Relaxed surfaces of RuMn5N2 (Cmmm)

Miller indices refer to the conventional cell with roughly a = 4.0 Å, b = 11.8 Å, c = 4.0 Å. A slab's termination, or an adsorbate's site, needn't be the most stable one. Unless it was free, the lattice is the bulk crystal's, which may come from another functional.

A (010) slab with OH added as an adsorbate (HMn40N16ORu8, net moment 27.5 μB), relaxed in RPBE with the first 32 atoms held:
66
Lattice="0 8.0525 0 -7.8697 -4.0263 0 0 0 24.2706" pbc="T T F"
N -5.902 -2.013 5.915
N -5.902 2.013 5.915
N -1.967 2.013 5.915
N -1.967 6.039 5.915
Mn -3.935 -2.013 6.222
Mn -5.902 0 6.199
Mn -1.967 0 6.199
Mn -3.935 2.013 6.222
Mn 0 2.013 6.222
Mn -5.902 4.026 6.199
Mn -1.967 4.026 6.199
Mn 0 6.039 6.222
Mn -5.902 -2.013 7.892
Ru -3.935 0 7.931
Ru 0 0 7.931
Mn -5.902 2.013 7.892
Mn -1.967 2.013 7.892
Ru -3.935 4.026 7.931
Ru 0 4.026 7.931
Mn -1.967 6.039 7.892
Mn -5.902 0 9.847
Mn -1.967 0 9.847
Mn -5.902 4.026 9.847
Mn -1.967 4.026 9.847
N -5.902 -2.013 9.851
Mn -3.935 -2.013 9.9
N -5.902 2.013 9.851
Mn -3.935 2.013 9.9
N -1.967 2.013 9.851
Mn 0 2.013 9.9
N -1.967 6.039 9.851
Mn 0 6.039 9.9
N -5.903 -0.001 11.877
N -1.968 0.003 11.877
N -5.902 4.029 11.877
N -1.967 4.025 11.877
Mn -5.898 -2.012 12.001
Mn 0 0.018 12.025
Mn -5.902 2.014 11.971
Mn -1.972 2.014 12.001
Mn 0 4.013 12.027
Mn -1.968 6.04 11.971
Mn -3.936 0.001 12.053
Mn -3.934 4.027 12.053
Ru 0 6.041 13.733
Mn -5.948 0.042 13.819
Mn -1.923 -0.038 13.817
Ru -3.963 2.015 13.812
Ru 0 2.011 13.821
Mn -5.946 3.988 13.817
Mn -1.922 4.068 13.819
Ru -3.906 6.042 13.812
Mn -3.934 0.002 15.62
Mn -3.936 4.029 15.62
Mn -5.906 -2.01 15.678
Mn -1.963 2.016 15.678
Mn -5.911 2.017 15.824
Mn 0 4.051 15.809
Mn -1.959 6.043 15.824
Mn 0 8.033 15.801
N -5.88 -0.015 15.86
N -1.988 0.024 15.853
N -5.881 4.05 15.853
N -1.99 4.011 15.86
O 0 6.049 17.031
H 0 6.05 18.009

A (010) slab with OH added as an adsorbate (HMn40N16ORu8, net moment 28.5 μB), relaxed in RPBE with the first 32 atoms held:
66
Lattice="0 8.0525 0 -7.8697 -4.0263 0 0 0 24.2706" pbc="T T F"
N -5.902 0 5.899
N -1.967 0 5.899
N -5.902 4.026 5.899
N -1.967 4.026 5.899
Mn -5.902 -2.013 6.051
Mn -3.935 0 6.08
Mn 0 0 6.08
Mn -5.902 2.013 6.051
Mn -1.967 2.013 6.051
Mn -3.935 4.026 6.08
Mn 0 4.026 6.08
Mn -1.967 6.039 6.051
Ru -3.935 -2.013 7.961
Mn -5.902 0 7.963
Mn -1.967 0 7.963
Ru -3.935 2.013 7.961
Ru 0 2.013 7.961
Mn -5.902 4.026 7.963
Mn -1.967 4.026 7.963
Ru 0 6.039 7.961
Mn -3.935 0 9.734
Mn 0 0 9.734
Mn -3.935 4.026 9.734
Mn 0 4.026 9.734
Mn -5.902 -2.013 9.792
Mn -5.902 2.013 9.792
Mn -1.967 2.013 9.792
Mn -1.967 6.039 9.792
N -5.902 0 9.9
N -1.967 0 9.9
N -5.902 4.026 9.9
N -1.967 4.026 9.9
N -5.902 -2.011 11.934
Mn -3.935 -2.013 11.89
Mn -5.894 0 11.932
Mn -1.969 0 11.926
N -5.902 2.011 11.934
Mn -3.935 2.013 11.89
N -1.967 2.015 11.934
Mn 0 2.024 11.873
Mn -5.9 4.026 11.926
Mn -1.976 4.026 11.932
N -1.967 6.038 11.934
Mn 0 6.028 11.873
Ru 0 0 13.761
Mn -5.918 -2.024 13.893
Ru -3.903 0 13.866
Mn -5.918 2.024 13.893
Mn -1.951 2.003 13.893
Ru -3.967 4.026 13.866
Ru 0 4.026 13.872
Mn -1.951 6.05 13.893
Mn -3.935 -2.013 15.539
Mn -3.935 2.013 15.539
Mn -5.914 0 15.561
Mn 0 1.97 15.634
Mn -1.956 4.026 15.561
Mn 0 6.083 15.634
Mn -1.922 0 15.668
Mn -5.948 4.026 15.668
N -5.878 -1.981 15.862
N -5.878 1.981 15.862
N -1.991 2.045 15.862
N -1.991 6.008 15.862
O -7.869 -4.026 16.905
H 0.001 0 17.881

A (010) slab with N2 added as an adsorbate (Mn40N18Ru8, net moment 23.8 μB), relaxed in RPBE with the first 32 atoms held:
66
Lattice="0 8.0525 0 -7.8697 -4.0263 0 0 0 24.2706" pbc="T T F"
N -5.902 -2.013 5.915
N -5.902 2.013 5.915
N -1.967 2.013 5.915
N -1.967 6.039 5.915
Mn -3.935 -2.013 6.222
Mn -5.902 0 6.199
Mn -1.967 0 6.199
Mn -3.935 2.013 6.222
Mn 0 2.013 6.222
Mn -5.902 4.026 6.199
Mn -1.967 4.026 6.199
Mn 0 6.039 6.222
Mn -5.902 -2.013 7.892
Ru -3.935 0 7.931
Ru 0 0 7.931
Mn -5.902 2.013 7.892
Mn -1.967 2.013 7.892
Ru -3.935 4.026 7.931
Ru 0 4.026 7.931
Mn -1.967 6.039 7.892
Mn -5.902 0 9.847
Mn -1.967 0 9.847
Mn -5.902 4.026 9.847
Mn -1.967 4.026 9.847
N -5.902 -2.013 9.851
Mn -3.935 -2.013 9.9
N -5.902 2.013 9.851
Mn -3.935 2.013 9.9
N -1.967 2.013 9.851
Mn 0 2.013 9.9
N -1.967 6.039 9.851
Mn 0 6.039 9.9
N -5.902 -0.002 11.885
N -1.968 0.003 11.863
N -5.902 4.023 11.863
N -1.968 4.028 11.885
Mn -5.891 -2.016 11.975
Mn -3.935 0.022 12.028
Mn 0 0 12.045
Mn -5.916 2.007 11.99
Mn -1.954 2.019 11.99
Mn -3.935 4.005 12.028
Mn -1.979 6.042 11.975
Mn 0 4.026 12.051
Ru -7.856 -2.003 13.811
Ru -3.935 -2.013 13.77
Mn -5.839 -0.074 13.834
Mn -2.03 -0.027 13.805
Ru -3.935 2.013 13.814
Mn -5.84 4.053 13.805
Mn -2.031 4.1 13.834
Ru -0.014 6.029 13.811
Mn 0 0 15.553
Mn 0 4.026 15.637
Mn -5.848 1.97 15.668
Mn -2.022 2.056 15.668
N -5.9 -0.022 15.846
N -1.917 0.08 15.775
N -5.953 3.947 15.775
N -1.97 4.048 15.846
Mn -5.858 -2.062 15.881
Mn -3.895 -0.116 15.888
Mn -3.974 4.142 15.888
Mn -2.011 6.088 15.881
N -3.481 -1.565 17.158
N -4.389 5.591 17.158
